Relaxed crystal structures

YMo4Fe8 (I4/mmm), relaxed in r2SCAN:
{"group": "I4/mmm", "cell": {"a": 8.654, "c": 4.926}, "sites": [["Y", "2a", 0, 0, 0], ["Fe", "8f", 0.25, 0.25, 0.25], ["Mo", "8i", 0.3616, 0, 0], ["Fe", "8j", 0.2914, 0.5, 0]]}

TmFe8Si4 (I4/mmm), relaxed in r2SCAN:
{"group": "I4/mmm", "cell": {"a": 8.25, "c": 4.813}, "sites": [["Tm", "2a", 0, 0, 0], ["Si", "8f", 0.25, 0.25, 0.25], ["Fe", "8i", 0.3616, 0, 0], ["Fe", "8j", 0.2823, 0.5, 0]]}

YFe8Co4 (I4/mmm), relaxed in r2SCAN:
{"group": "I4/mmm", "cell": {"a": 8.449, "c": 4.697}, "sites": [["Y", "2a", 0, 0, 0], ["Co", "8f", 0.25, 0.25, 0.25], ["Fe", "8i", 0.3591, 0, 0], ["Fe", "8j", 0.2696, 0.5, 0]]}

ZrFe4Be8 (I4/mmm), relaxed in r2SCAN:
{"group": "I4/mmm", "cell": {"a": 7.659, "c": 4.658}, "sites": [["Zr", "2a", 0, 0, 0], ["Fe", "8f", 0.25, 0.25, 0.25], ["Be", "8i", 0.348, 0, 0], ["Be", "8j", 0.2728, 0.5, 0]]}

ZrFe4Be8 (I4/mmm), relaxed in r2SCAN:
{"group": "I4/mmm", "cell": {"a": 7.763, "c": 4.298}, "sites": [["Zr", "2a", 0, 0, 0], ["Be", "8f", 0.25, 0.25, 0.25], ["Fe", "8i", 0.3545, 0, 0], ["Be", "8j", 0.2708, 0.5, 0]]}

TiFe4Be8 (I4/mmm), relaxed in r2SCAN:
{"group": "I4/mmm", "cell": {"a": 7.613, "c": 4.279}, "sites": [["Ti", "2a", 0, 0, 0], ["Be", "8f", 0.25, 0.25, 0.25], ["Fe", "8i", 0.351, 0, 0], ["Be", "8j", 0.279, 0.5, 0]]}

TiFe4Ga8 (I4/mmm), relaxed in r2SCAN:
{"group": "I4/mmm", "cell": {"a": 8.55, "c": 5.028}, "sites": [["Ti", "2a", 0, 0, 0], ["Fe", "8f", 0.25, 0.25, 0.25], ["Ga", "8i", 0.3235, 0, 0], ["Ga", "8j", 0.2813, 0.5, 0]]}
